Relaxed point defects in Ba2MgZn3As4 (P42/mcm)

Each is one defect in a periodic cell, named by the atoms that it adds and removes. Nearby atoms may have rearranged, and its site needn't be the most stable one. Unless it was free, the lattice is the bulk crystal's, which may come from another functional.

As in place of one Mg atom (As33Ba16Mg7Zn24, charge +1), loosely relaxed in r2SCAN+rVV10:
80
Lattice="11.7123 0 0 0 11.7123 0 0 0 13.5992" pbc="T T T"
As 1.496 4.392 1.844
As 7.32 10.217 1.845
As 4.384 1.501 1.851
As 10.255 1.462 1.876
As 7.365 4.351 1.873
As 10.212 7.329 1.851
As 4.337 7.38 1.879
As 1.458 10.259 1.898
Zn 3.01 0.03 3.402
Mg 5.86 0.001 3.395
Zn 5.876 2.929 3.414
Zn 8.797 2.917 3.425
Zn 0.045 2.992 3.39
Zn 2.984 2.977 3.354
Zn 8.786 5.838 3.417
Mg 0.001 5.853 3.395
Zn 2.931 5.861 3.414
Mg 5.857 5.859 3.397
Zn 8.736 8.728 3.354
Zn 11.685 8.704 3.401
Zn 2.928 8.786 3.445
Zn 5.853 8.784 3.418
As 0.002 11.711 3.447
Zn 8.722 11.668 3.391
As 1.566 1.536 4.9
As 7.367 1.463 4.933
As 10.252 4.347 4.934
As 4.393 4.368 4.939
As 1.489 7.332 4.943
As 7.348 7.321 4.941
As 10.179 10.146 4.901
As 4.381 10.226 4.942
Ba 4.389 1.481 6.835
Ba 10.238 1.487 6.819
Ba 1.473 4.396 6.825
Ba 7.346 4.377 6.792
Ba 4.375 7.346 6.81
Ba 10.23 7.319 6.835
Ba 1.492 10.225 6.811
Ba 7.309 10.235 6.826
As 1.482 1.491 8.654
As 7.341 1.51 8.663
As 4.362 4.383 8.667
As 10.204 4.373 8.662
As 1.487 7.365 8.671
As 7.333 7.353 8.667
As 4.349 10.227 8.671
As 10.223 10.233 8.655
Zn 2.932 0.004 10.194
Mg 5.861 -0.001 10.187
Zn 8.788 0.008 10.176
Zn 2.935 2.926 10.196
Zn 5.857 2.934 10.187
Zn 8.784 2.93 10.227
Zn 11.706 2.927 10.174
Mg 0.003 5.853 10.186
Zn 2.937 5.866 10.189
Mg 5.861 5.854 10.203
Zn 8.781 5.857 10.187
Zn -0.001 8.783 10.196
Zn 2.93 8.785 10.229
Zn 5.85 8.778 10.188
Zn 8.789 8.78 10.197
Mg 0.007 11.708 10.202
As 4.379 1.484 11.726
As 10.234 1.481 11.739
As 1.497 4.357 11.716
As 7.352 4.363 11.736
As 4.38 7.336 11.743
As 10.231 7.334 11.725
As 7.357 10.217 11.717
As 1.495 10.222 11.752
Ba 1.494 1.486 13.566
Ba 7.334 1.487 13.565
Ba 4.395 4.381 13.583
Ba 10.228 4.384 13.565
Ba 1.48 7.328 13.563
Ba 7.335 7.319 13.584
Ba 4.384 10.234 13.562
Ba 10.228 10.225 13.568

Ba in place of one As atom (As31Ba17Mg8Zn24, charge +1), relaxed in r2SCAN+rVV10:
80
Lattice="11.7123 0 0 0 11.7123 0 0 0 13.5992" pbc="T T T"
Ba 1.481 1.439 0.023
Ba 10.237 10.177 0.045
Ba 1.491 7.283 0.062
Ba 7.338 7.314 0.1
Ba 4.37 10.157 0.054
As 4.633 1.37 1.557
As 10.009 1.341 1.659
As 7.349 4.379 1.843
As 1.462 10.152 1.825
As 10.263 7.263 1.95
As 7.321 10.107 1.936
As 1.484 4.161 1.97
As 4.276 7.253 1.98
Zn 3.261 2.7 2.972
Zn 11.354 2.803 3.046
Mg 0 0.076 3.313
Zn 5.924 2.853 3.291
Zn 8.719 2.859 3.329
Zn 2.827 0.16 3.361
Mg 5.816 5.748 3.435
Zn 8.787 5.782 3.427
Zn 8.801 8.719 3.434
Zn 0.018 8.773 3.435
Zn 2.887 8.815 3.424
Zn 8.762 11.643 3.41
Mg 5.832 11.676 3.379
Zn 2.898 5.742 3.537
Mg 0.019 5.753 3.484
Zn 5.805 8.732 3.457
As 7.34 1.449 4.908
As 4.324 4.12 4.922
As 10.262 4.192 4.931
As 10.281 10.243 4.93
As 4.301 10.285 4.925
As 1.491 7.287 4.996
As 7.329 7.253 4.961
Ba 1.492 2.432 5.362
Ba 7.352 10.205 6.737
Ba 7.339 4.405 6.791
Ba 4.454 7.397 6.761
Ba 10.16 7.382 6.771
Ba 1.483 10.104 6.841
Ba 10.046 1.471 6.933
Ba 4.603 1.451 6.995
Ba 1.493 4.891 7.368
As 1.483 1.491 8.438
As 7.356 1.51 8.73
As 4.397 4.451 8.683
As 10.203 4.47 8.671
As 7.342 7.372 8.685
As 4.406 10.194 8.655
As 10.209 10.213 8.682
As 1.497 7.518 8.885
Mg 0.042 0.025 10.111
Zn 2.934 0.003 10.081
Zn 2.928 2.925 10.1
Zn 11.708 2.944 10.091
Zn 5.852 2.96 10.216
Zn 8.807 2.978 10.22
Mg 5.885 5.893 10.232
Zn 8.779 5.911 10.225
Zn 5.88 8.784 10.225
Zn 8.784 8.786 10.229
Mg 5.868 11.678 10.219
Zn 8.813 11.688 10.221
Zn 2.982 5.924 10.314
Mg 11.675 5.927 10.316
Zn 3.021 8.877 10.347
Zn 11.663 8.869 10.344
As 4.299 1.487 11.624
As 10.303 1.511 11.645
As 1.501 4.321 11.67
As 7.359 4.377 11.742
As 1.518 10.331 11.742
As 4.424 7.348 11.823
As 10.192 7.36 11.83
As 7.364 10.208 11.763
Ba 7.366 1.453 13.389
Ba 4.408 4.351 13.539
Ba 10.21 4.344 13.565

Ba in place of one As atom (As31Ba17Mg8Zn24, charge +3), loosely relaxed in r2SCAN+rVV10:
80
Lattice="11.7123 0 0 0 11.7123 0 0 0 13.5992" pbc="T T T"
Ba 10.175 4.389 0.019
Ba 7.331 7.327 0.123
As 1.357 4.611 1.586
As 10.031 1.528 1.696
As 1.349 10.186 1.796
As 4.307 1.501 1.874
As 4.293 7.356 1.904
As 7.278 10.279 1.939
As 7.236 4.328 1.972
As 10.162 7.391 1.96
Zn 3.239 11.228 2.77
Zn 2.753 3.165 2.864
Mg 11.544 0.086 3.116
Zn 0.115 2.82 3.215
Zn 2.803 5.875 3.343
Zn 8.744 0.06 3.425
Zn 8.807 2.905 3.412
Zn 8.74 5.81 3.433
Mg 11.662 5.831 3.404
Zn 2.807 8.684 3.43
Zn 5.794 8.785 3.382
Zn 8.757 8.849 3.404
Mg 5.85 0.045 3.508
Zn 5.814 2.891 3.531
Mg 5.714 5.797 3.458
Zn 11.674 8.788 3.501
As 4.045 4.132 4.877
As 10.335 4.223 4.909
As 7.288 7.341 4.931
As 4.214 10.277 4.915
As 7.339 1.489 5.022
As 1.446 7.298 4.979
As 10.358 10.398 4.955
Ba 2.242 1.224 5.203
Ba 7.427 4.443 6.777
Ba 4.407 7.312 6.817
Ba 10.182 7.333 6.761
Ba 7.384 10.186 6.793
Ba 10.082 1.502 6.932
Ba 1.423 4.62 7.021
Ba 1.446 9.904 7.083
Ba 4.862 1.538 7.291
As 1.521 1.463 8.374
As 4.451 10.208 8.63
As 4.427 4.414 8.678
As 10.193 4.444 8.656
As 7.363 7.348 8.669
As 10.199 10.192 8.691
As 1.506 7.337 8.798
As 7.466 1.523 8.856
Mg 0.043 0.031 10.088
Zn 2.963 0.003 10.061
Zn 0.023 2.934 10.059
Zn 2.923 2.915 10.092
Mg 5.905 5.875 10.218
Zn 8.788 5.892 10.232
Zn 3.003 8.792 10.233
Zn 5.903 8.762 10.185
Zn 8.788 8.755 10.234
Zn 5.905 2.974 10.294
Zn 8.864 3.023 10.319
Zn 2.965 5.831 10.256
Mg 11.68 5.854 10.268
Zn 11.675 8.796 10.263
Mg 5.922 11.674 10.263
Zn 8.855 11.669 10.301
As 4.319 1.479 11.647
As 1.499 4.271 11.641
As 1.538 10.299 11.642
As 10.341 1.506 11.677
As 4.408 7.338 11.749
As 7.361 4.408 11.8
As 10.216 7.343 11.799
As 7.364 10.175 11.782
Ba 4.435 10.184 13.391
Ba 4.353 4.427 13.495
Ba 1.443 7.415 13.486
Ba 10.149 10.246 13.545
Ba 1.457 1.485 13.57
Ba 7.245 1.505 13.567

Ba in place of one As atom (As31Ba17Mg8Zn24, charge +5), relaxed in r2SCAN+rVV10:
80
Lattice="11.7123 0 0 0 11.7123 0 0 0 13.5992" pbc="T T T"
Ba 7.339 7.331 0.089
As 4.4 1.453 1.803
As 10.083 1.471 1.752
As 1.421 4.41 1.784
As 1.432 10.113 1.763
As 7.296 4.3 1.962
As 4.283 7.325 1.957
As 10.246 7.341 1.959
As 7.317 10.266 1.956
Zn 3.333 3.364 2.792
Zn 11.362 3.137 2.902
Zn 3.165 11.337 2.862
Mg 11.403 11.441 2.968
Zn 8.715 5.874 3.319
Zn 5.84 8.755 3.351
Zn 8.816 8.833 3.383
Mg 5.846 0.02 3.518
Zn 8.702 0.026 3.529
Zn 5.898 2.864 3.535
Zn 8.735 2.885 3.503
Mg 5.767 5.789 3.462
Mg 11.703 5.841 3.521
Zn 2.842 5.909 3.503
Zn 0.015 8.72 3.542
Zn 2.86 8.727 3.498
As 7.351 7.342 4.92
Ba 1.772 1.675 4.964
As 10.472 4.062 4.984
As 4.162 4.162 4.975
As 4.097 10.442 4.957
As 10.378 10.374 4.999
As 7.334 1.469 5.062
As 1.474 7.313 5.056
Ba 7.375 4.419 6.818
Ba 4.419 7.357 6.828
Ba 10.189 7.362 6.829
Ba 7.368 10.187 6.815
Ba 10.017 1.456 7.077
Ba 1.463 9.988 7.07
Ba 4.713 1.467 7.178
Ba 1.463 4.681 7.164
As 1.498 1.481 8.343
As 4.438 10.188 8.644
As 4.409 4.413 8.68
As 10.18 4.445 8.657
As 7.352 7.353 8.684
As 10.183 10.187 8.715
As 7.385 1.515 8.832
As 1.508 7.381 8.824
Mg 0.048 0.026 10.083
Zn 0.003 2.945 10.05
Zn 2.917 2.9 10.073
Zn 2.961 11.7 10.055
Mg 5.892 5.875 10.211
Zn 8.779 5.887 10.225
Zn 5.891 8.762 10.205
Zn 8.77 8.755 10.248
Zn 5.87 2.955 10.259
Zn 8.816 2.997 10.28
Zn 2.966 5.862 10.252
Mg 11.681 5.872 10.259
Zn 3.011 8.803 10.266
Zn 11.683 8.802 10.274
Mg 5.889 11.662 10.255
Zn 8.815 11.676 10.278
As 4.304 1.467 11.643
As 1.497 4.281 11.634
As 10.326 1.504 11.655
As 1.533 10.296 11.657
As 7.348 4.39 11.778
As 4.415 7.335 11.773
As 10.213 7.332 11.796
As 7.346 10.181 11.787
Ba 4.405 4.391 13.327
Ba 10.189 4.402 13.439
Ba 4.416 10.175 13.435
Ba 10.211 10.204 13.385
Ba 1.485 1.478 13.539
Ba 7.301 1.466 13.52
Ba 1.474 7.313 13.52

Ba in place of one As atom (As31Ba17Mg8Zn24, charge +2, atomic moments summing to 0.4 μB), relaxed in r2SCAN+rVV10:
80
Lattice="11.7123 0 0 0 11.7123 0 0 0 13.5992" pbc="T T T"
Ba 1.483 1.452 0.006
Ba 1.504 7.272 0.038
Ba 4.373 10.163 0.046
Ba 10.253 10.171 0.013
Ba 7.334 7.319 0.113
As 4.619 1.359 1.571
As 10.086 1.347 1.709
As 1.48 10.106 1.764
As 1.49 4.248 1.899
As 7.35 4.344 1.885
As 7.349 10.141 1.95
As 4.297 7.252 1.981
As 10.261 7.268 1.954
Zn 3.209 2.738 2.913
Zn 11.307 3.027 2.886
Mg 0.034 11.686 3.223
Zn 2.829 0.139 3.269
Zn 5.894 2.826 3.323
Zn 8.704 2.828 3.381
Zn 8.789 5.782 3.423
Zn 8.823 8.738 3.433
Zn 0.038 8.763 3.431
Zn 2.889 8.811 3.417
Mg 5.83 11.67 3.4
Mg 5.803 5.733 3.46
Mg 0.03 5.795 3.503
Zn 2.893 5.768 3.534
Zn 5.808 8.74 3.451
Zn 8.773 11.66 3.453
As 7.33 1.44 4.949
As 4.235 4.069 4.902
As 10.315 4.151 4.938
As 4.262 10.302 4.923
As 10.333 10.276 4.94
As 1.5 7.305 5.006
As 7.343 7.258 4.961
Ba 1.408 2.344 5.307
Ba 7.35 10.205 6.739
Ba 7.325 4.395 6.806
Ba 4.431 7.404 6.77
Ba 10.19 7.388 6.785
Ba 1.492 10.086 6.886
Ba 4.607 1.448 7.031
Ba 9.997 1.456 7.038
Ba 1.502 4.86 7.339
As 1.485 1.495 8.432
As 4.4 4.445 8.682
As 10.192 4.467 8.662
As 7.344 7.37 8.692
As 4.418 10.197 8.664
As 10.194 10.209 8.696
As 7.346 1.513 8.777
As 1.503 7.503 8.878
Mg 0.043 0.027 10.11
Zn 2.94 0.006 10.084
Zn 2.931 2.925 10.102
Zn 11.711 2.953 10.083
Zn 5.842 2.961 10.238
Zn 8.798 2.989 10.243
Mg 5.883 5.89 10.234
Zn 8.777 5.908 10.231
Zn 5.888 8.781 10.237
Zn 8.78 8.783 10.243
Zn 2.983 5.918 10.303
Mg 11.679 5.923 10.295
Zn 3.024 8.868 10.344
Zn 11.671 8.862 10.334
Mg 5.868 11.673 10.253
Zn 8.811 11.679 10.255
As 4.298 1.487 11.641
As 10.31 1.514 11.652
As 1.499 4.321 11.659
As 1.521 10.331 11.727
As 7.348 4.382 11.758
As 4.423 7.343 11.818
As 10.202 7.356 11.823
As 7.364 10.203 11.788
Ba 7.388 1.447 13.443
Ba 4.421 4.348 13.52
Ba 10.196 4.382 13.469

Ba in place of one As atom (As31Ba17Mg8Zn24, charge +4, atomic moments summing to 0.4 μB), loosely relaxed in r2SCAN+rVV10:
80
Lattice="11.7123 0 0 0 11.7123 0 0 0 13.5992" pbc="T T T"
Ba 7.329 7.324 0.075
As 10.036 1.409 1.69
As 1.37 10.069 1.708
As 4.362 1.467 1.824
As 1.434 4.364 1.812
As 4.274 7.329 1.949
As 7.294 4.299 1.956
As 10.214 7.295 1.96
As 7.273 10.232 1.952
Zn 3.403 3.428 2.792
Zn 11.453 2.93 2.943
Zn 2.99 11.408 2.877
Mg 11.605 11.648 3.109
Zn 8.711 5.852 3.339
Zn 8.783 2.859 3.443
Mg 5.783 5.812 3.445
Zn 2.818 8.763 3.448
Zn 5.804 8.764 3.362
Zn 8.809 8.826 3.399
Mg 5.809 0.015 3.498
Zn 5.921 2.87 3.546
Mg 11.696 5.795 3.502
Zn 2.845 5.925 3.507
Zn 11.693 8.752 3.48
Zn 8.74 11.71 3.454
As 7.338 7.345 4.928
As 4.048 10.469 4.937
As 7.349 1.446 5.024
As 10.494 4.023 4.967
As 4.251 4.25 4.997
As 1.45 7.32 5.023
As 10.345 10.343 4.953
Ba 1.962 1.839 5.092
Ba 7.394 4.422 6.795
Ba 4.422 7.376 6.811
Ba 10.18 7.376 6.813
Ba 7.381 10.18 6.804
Ba 10.043 1.435 7.022
Ba 1.441 10.021 7.012
Ba 4.758 1.455 7.196
Ba 1.444 4.738 7.182
As 1.497 1.482 8.372
As 4.445 10.188 8.64
As 4.405 4.406 8.68
As 10.181 4.449 8.651
As 7.352 7.35 8.672
As 10.183 10.185 8.713
As 7.401 1.508 8.829
As 1.501 7.393 8.816
Mg 0.045 0.02 10.097
Zn 2.909 2.891 10.081
Zn 11.704 2.934 10.055
Zn 2.954 11.689 10.061
Zn 2.959 5.866 10.248
Mg 5.895 5.874 10.199
Zn 8.779 5.891 10.221
Zn 5.894 8.761 10.202
Zn 8.767 8.753 10.25
Zn 5.877 2.951 10.257
Zn 8.827 2.995 10.283
Mg 11.672 5.875 10.263
Zn 3.01 8.808 10.262
Zn 11.674 8.802 10.284
Mg 5.894 11.655 10.26
Zn 8.82 11.664 10.29
As 4.302 1.458 11.641
As 1.486 4.281 11.636
As 10.319 1.502 11.661
As 1.533 10.285 11.661
As 7.354 4.388 11.774
As 4.412 7.335 11.766
As 10.205 7.332 11.804
As 7.347 10.175 11.794
Ba 4.399 4.386 13.309
Ba 1.476 1.471 13.538
Ba 7.26 1.459 13.521
Ba 10.175 4.38 13.511
Ba 1.459 7.273 13.524
Ba 4.391 10.168 13.488
Ba 10.19 10.192 13.501

Mg in place of one As atom (As31Ba16Mg9Zn24, charge +1), loosely relaxed in r2SCAN+rVV10:
80
Lattice="11.7123 0 0 0 11.7123 0 0 0 13.5992" pbc="T T T"
Ba 7.341 1.472 0.011
Ba 10.222 4.358 0.004
Ba 7.337 7.331 0.045
Ba 4.362 10.222 0.036
Ba 10.247 10.245 0.012
As 1.395 4.374 1.814
As 4.295 1.408 1.896
As 10.233 1.521 1.857
As 7.298 4.34 1.883
As 4.345 7.317 1.88
As 10.197 7.348 1.87
As 1.518 10.238 1.879
As 7.335 10.225 1.867
Zn 2.908 2.976 3.162
Zn 8.803 0.004 3.369
Mg 0.06 0.055 3.362
Zn 5.822 2.875 3.391
Zn 8.806 2.948 3.391
Zn 2.873 5.839 3.369
Mg 5.794 5.796 3.412
Zn 8.752 5.841 3.423
Mg 11.669 5.852 3.409
Zn 5.876 8.741 3.414
Zn 0.009 8.801 3.369
Zn 2.963 8.804 3.402
Zn 8.786 8.786 3.369
Mg 5.836 11.668 3.428
Zn 11.708 2.916 3.593
Zn 2.894 11.667 3.709
As 7.357 1.472 4.897
As 4.208 4.207 4.919
As 1.494 7.328 4.896
As 7.334 7.297 4.921
As 10.287 10.272 4.909
As 10.177 4.413 4.96
As 4.478 10.106 4.984
Mg 1.608 1.609 5.313
Ba 10.041 1.529 6.837
Ba 7.335 4.406 6.775
Ba 4.413 7.319 6.802
Ba 10.192 7.353 6.766
Ba 1.533 10.064 6.795
Ba 7.365 10.181 6.768
Ba 4.65 1.402 6.907
Ba 1.414 4.643 6.917
As 1.488 1.493 8.248
As 10.196 10.206 8.638
As 7.352 1.502 8.729
As 4.386 4.389 8.652
As 10.17 4.441 8.655
As 1.492 7.381 8.728
As 7.337 7.352 8.694
As 4.413 10.197 8.664
Mg 0.047 0.026 10.016
Zn 2.913 2.887 10.046
Zn 11.707 2.951 10.027
Zn 2.965 11.701 10.069
Zn 5.851 2.938 10.221
Zn 8.79 2.963 10.243
Zn 2.952 5.856 10.214
Mg 5.865 5.851 10.223
Zn 8.778 5.883 10.235
Mg 11.695 5.876 10.23
Zn 2.972 8.791 10.247
Zn 5.878 8.773 10.231
Zn 8.796 8.787 10.228
Zn 11.684 8.813 10.209
Mg 5.884 11.683 10.237
Zn 8.817 11.683 10.207
As 10.326 1.492 11.625
As 1.497 4.274 11.62
As 1.506 10.3 11.646
As 4.306 1.476 11.657
As 7.348 4.358 11.766
As 4.378 7.329 11.767
As 10.239 7.352 11.772
As 7.374 10.215 11.768
Ba 1.47 1.465 13.572
Ba 4.366 4.367 13.564
Ba 1.474 7.358 13.598

Mg in place of one As atom (As31Ba16Mg9Zn24, charge +3), loosely relaxed in r2SCAN+rVV10:
80
Lattice="11.7123 0 0 0 11.7123 0 0 0 13.5992" pbc="T T T"
Ba 7.332 7.331 0.056
As 4.35 1.456 1.821
As 10.211 1.467 1.825
As 1.442 4.368 1.794
As 1.456 10.217 1.847
As 7.316 4.321 1.926
As 4.317 7.32 1.912
As 10.216 7.324 1.918
As 7.319 10.235 1.901
Zn 2.966 2.984 3.128
Zn 11.638 2.957 3.211
Zn 2.972 11.616 3.241
Mg 11.697 11.705 3.336
Zn 8.792 2.899 3.422
Zn 2.879 5.84 3.428
Mg 5.787 5.794 3.425
Zn 8.762 5.822 3.391
Mg 11.704 5.83 3.442
Zn 2.898 8.764 3.415
Zn 5.821 8.774 3.38
Zn 8.786 8.795 3.38
Zn 11.71 8.769 3.44
Mg 5.843 11.71 3.437
Zn 8.774 11.706 3.43
Zn 5.841 2.883 3.45
As 4.184 4.181 4.947
As 7.323 7.309 4.929
As 4.267 10.292 4.947
As 10.276 10.264 4.948
As 7.348 1.466 4.951
As 10.352 4.212 4.963
As 1.487 7.313 4.952
Mg 1.624 1.691 5.261
Ba 7.36 4.41 6.805
Ba 10.185 7.348 6.805
Ba 4.417 7.357 6.823
Ba 7.345 10.184 6.803
Ba 10.025 1.469 6.933
Ba 1.48 10.042 6.88
Ba 4.689 1.446 7.006
Ba 1.457 4.684 7.037
As 1.504 1.485 8.22
As 4.403 4.409 8.67
As 10.176 4.446 8.656
As 7.344 7.35 8.701
As 4.43 10.188 8.655
As 10.191 10.198 8.667
As 7.362 1.513 8.767
As 1.497 7.399 8.771
Mg 0.05 0.032 10.025
Zn 2.917 2.894 10.04
Zn 11.704 2.963 10.037
Zn 2.972 11.692 10.05
Zn 5.858 2.948 10.239
Zn 2.964 5.87 10.233
Mg 5.878 5.863 10.234
Zn 8.779 5.885 10.238
Mg 11.689 5.887 10.242
Zn 5.888 8.772 10.231
Zn 8.787 8.778 10.238
Zn 11.679 8.818 10.247
Mg 5.888 11.678 10.241
Zn 8.817 11.679 10.234
Zn 8.796 2.982 10.257
Zn 2.991 8.8 10.265
As 4.293 1.473 11.637
As 10.328 1.501 11.625
As 1.502 4.282 11.613
As 1.517 10.314 11.644
As 7.348 4.367 11.783
As 4.392 7.335 11.782
As 10.231 7.35 11.792
As 7.371 10.212 11.782
Ba 1.463 1.465 13.523
Ba 4.383 4.374 13.524
Ba 10.214 4.382 13.547
Ba 7.353 1.474 13.57
Ba 1.483 7.35 13.567
Ba 4.382 10.211 13.565
Ba 10.237 10.228 13.58

Mg in place of one As atom (As31Ba16Mg9Zn24, charge +2, atomic moments summing to 0.4 μB), loosely relaxed in r2SCAN+rVV10:
80
Lattice="11.7123 0 0 0 11.7123 0 0 0 13.5992" pbc="T T T"
Ba 4.374 10.217 0.006
Ba 10.236 10.23 0.005
Ba 7.339 7.335 0.059
As 4.332 1.418 1.845
As 10.219 1.495 1.843
As 1.411 4.361 1.809
As 7.299 4.331 1.904
As 4.327 7.309 1.898
As 10.208 7.339 1.895
As 1.492 10.225 1.87
As 7.326 10.223 1.882
Zn 2.96 2.979 3.117
Mg 0.012 0.018 3.353
Zn 5.832 2.872 3.42
Zn 8.788 2.917 3.401
Zn 11.667 2.932 3.396
Zn 2.877 5.83 3.404
Mg 5.787 5.789 3.425
Zn 8.762 5.823 3.422
Mg 11.686 5.842 3.425
Zn 0.001 8.782 3.415
Zn 2.927 8.776 3.41
Zn 5.837 8.757 3.412
Zn 8.779 8.782 3.374
Mg 5.843 11.684 3.429
Zn 8.784 11.701 3.4
Zn 2.924 11.66 3.458
As 7.351 1.465 4.925
As 4.189 4.176 4.935
As 1.492 7.315 4.928
As 7.323 7.301 4.929
As 10.275 10.262 4.934
As 10.24 4.328 4.958
As 4.373 10.195 4.964
Mg 1.64 1.662 5.255
Ba 7.338 4.404 6.793
Ba 4.408 7.331 6.815
Ba 10.191 7.363 6.781
Ba 1.502 10.049 6.825
Ba 7.366 10.186 6.782
Ba 4.665 1.434 6.949
Ba 10.038 1.499 6.866
Ba 1.444 4.663 6.97
As 1.502 1.486 8.236
As 10.197 10.208 8.648
As 7.362 1.509 8.748
As 4.396 4.402 8.659
As 10.175 4.446 8.66
As 1.492 7.397 8.746
As 7.342 7.356 8.701
As 4.423 10.196 8.665
Mg 0.051 0.032 10.02
Zn 2.919 2.892 10.04
Zn 11.707 2.961 10.039
Zn 2.97 11.698 10.066
Zn 5.858 2.947 10.23
Zn 2.96 5.872 10.217
Mg 5.872 5.86 10.229
Zn 8.779 5.889 10.242
Mg 11.693 5.888 10.241
Zn 5.886 8.776 10.238
Zn 8.795 8.789 10.232
Zn 11.681 8.821 10.225
Mg 5.89 11.683 10.247
Zn 8.82 11.682 10.219
Zn 8.795 2.973 10.253
Zn 2.98 8.799 10.259
As 4.303 1.48 11.646
As 10.328 1.496 11.625
As 1.506 4.286 11.613
As 1.509 10.308 11.647
As 7.35 4.364 11.777
As 4.385 7.334 11.777
As 10.236 7.357 11.785
As 7.377 10.217 11.779
Ba 1.471 1.471 13.542
Ba 4.372 4.365 13.541
Ba 7.348 1.469 13.595
Ba 10.216 4.376 13.579
Ba 1.473 7.35 13.588

Zn in place of one As atom (As31Ba16Mg8Zn25, charge +1), relaxed in r2SCAN+rVV10:
80
Lattice="11.7123 0 0 0 11.7123 0 0 0 13.5992" pbc="T T T"
Ba 7.336 7.341 0.01
Ba 4.369 10.229 0.024
As 4.296 1.421 1.931
As 10.258 1.541 1.905
As 1.407 4.343 1.886
As 7.313 4.35 1.852
As 4.346 7.331 1.856
As 10.214 7.365 1.854
As 7.348 10.237 1.852
As 1.534 10.254 1.912
Zn 2.964 3.002 3.243
Mg 0.022 0.014 3.368
Zn 8.798 0.01 3.378
Zn 5.858 2.892 3.389
Zn 8.787 2.963 3.399
Mg 5.822 5.826 3.38
Zn 2.89 5.863 3.374
Zn 8.754 5.864 3.393
Mg 11.67 5.872 3.414
Zn 0.018 8.795 3.385
Zn 2.97 8.784 3.415
Zn 5.882 8.752 3.396
Zn 8.789 8.792 3.364
Mg 5.86 11.673 3.428
Zn 11.69 2.944 3.665
Zn 2.93 11.655 3.717
As 7.363 1.476 4.913
As 4.29 4.276 4.919
As 1.498 7.332 4.915
As 7.345 7.317 4.907
As 10.276 10.257 4.922
Zn 1.549 1.535 4.994
As 10.149 4.448 4.965
As 4.485 10.11 4.984
Ba 4.52 1.422 6.833
Ba 10.121 1.527 6.808
Ba 7.324 4.387 6.793
Ba 1.423 4.518 6.836
Ba 4.389 7.318 6.813
Ba 10.207 7.357 6.794
Ba 1.522 10.122 6.787
Ba 7.365 10.198 6.793
As 1.485 1.479 8.422
As 4.361 4.373 8.649
As 10.205 10.219 8.646
As 7.337 1.493 8.689
As 10.188 4.401 8.669
As 7.335 7.349 8.678
As 1.478 7.365 8.688
As 4.385 10.207 8.67
Mg 0.024 0.007 10.097
Zn -0.001 2.932 10.1
Zn 2.918 2.897 10.11
Zn 2.948 11.705 10.112
Zn 5.845 2.925 10.194
Zn 8.781 2.933 10.229
Mg 5.856 5.844 10.202
Zn 2.937 5.854 10.186
Zn 8.777 5.871 10.216
Mg 11.705 5.862 10.212
Zn 2.945 8.781 10.23
Zn 5.869 8.77 10.214
Zn 8.794 8.785 10.217
Zn 11.693 8.798 10.196
Mg 5.87 11.692 10.22
Zn 8.802 11.693 10.192
As 4.333 1.476 11.694
As 10.283 1.48 11.679
As 1.5 4.31 11.67
As 7.344 4.353 11.741
As 4.372 7.325 11.745
As 10.236 7.343 11.75
As 7.367 10.216 11.747
As 1.499 10.264 11.687
Ba 1.475 1.475 13.595
Ba 7.354 1.474 13.587
Ba 4.369 4.364 13.57
Ba 10.228 4.37 13.593
Ba 1.48 7.348 13.58
Ba 10.241 10.235 13.596

Zn in place of one As atom (As31Ba16Mg8Zn25, charge -1), loosely relaxed in r2SCAN+rVV10:
80
Lattice="11.7123 0 0 0 11.7123 0 0 0 13.5992" pbc="T T T"
Ba 4.357 4.352 0.047
Ba 10.264 4.378 0.027
Ba 7.329 7.325 0.015
Ba 10.241 10.245 0.019
Ba 4.378 10.262 0.039
Ba 1.492 1.481 0.094
As 4.458 1.51 1.771
As 1.497 4.477 1.759
As 10.214 7.371 1.847
As 7.354 10.23 1.842
As 10.287 1.531 1.935
As 7.365 4.401 1.874
As 4.386 7.372 1.876
As 1.518 10.293 1.934
Zn 2.756 2.739 3.342
Mg 5.844 0.002 3.365
Zn 5.843 2.916 3.356
Zn 8.815 2.959 3.404
Zn 2.916 5.824 3.355
Mg 5.822 5.825 3.409
Mg 0 5.856 3.359
Zn 8.774 5.874 3.427
Zn 8.745 8.746 3.367
Zn 0.004 8.786 3.372
Zn 2.962 8.813 3.406
Zn 5.888 8.766 3.416
Zn 8.785 11.707 3.37
Mg 11.711 11.71 3.484
Zn 2.903 0.087 3.646
Zn 0.127 2.927 3.604
As 7.361 1.479 4.897
As 4.291 4.268 4.882
As 10.211 4.429 4.928
As 1.505 7.334 4.897
As 4.462 10.175 4.939
As 10.18 10.157 4.9
As 7.319 7.298 4.955
Zn 1.385 1.381 5.091
Ba 4.456 1.426 6.782
Ba 10.186 1.477 6.78
Ba 7.337 4.342 6.77
Ba 1.427 4.467 6.778
Ba 4.351 7.327 6.787
Ba 10.223 7.332 6.782
Ba 1.482 10.167 6.769
Ba 7.34 10.221 6.774
As 1.483 1.498 8.525
As 4.361 4.381 8.641
As 7.331 1.494 8.671
As 10.193 4.384 8.668
As 1.476 7.35 8.682
As 7.338 7.35 8.678
As 4.369 10.207 8.665
As 10.207 10.224 8.661
Mg 0.022 0.015 10.14
Zn 2.941 0.017 10.143
Zn 0.02 2.929 10.141
Zn 2.906 2.902 10.14
Zn 5.839 2.925 10.181
Zn 8.785 2.931 10.223
Zn 2.931 5.845 10.193
Mg 5.854 5.843 10.2
Mg 11.709 5.849 10.205
Zn 8.783 5.862 10.213
Zn 2.935 8.782 10.221
Zn 5.862 8.775 10.211
Zn 8.79 8.782 10.224
Zn 11.703 8.794 10.194
Mg 5.861 11.699 10.197
Zn 8.795 11.709 10.191
As 4.351 1.482 11.696
As 10.267 1.485 11.709
As 1.5 4.323 11.699
As 7.347 4.356 11.736
As 4.377 7.333 11.74
As 10.24 7.344 11.749
As 7.362 10.223 11.742
As 1.501 10.258 11.704
Ba 7.362 1.503 13.59
Ba 1.506 7.374 13.594
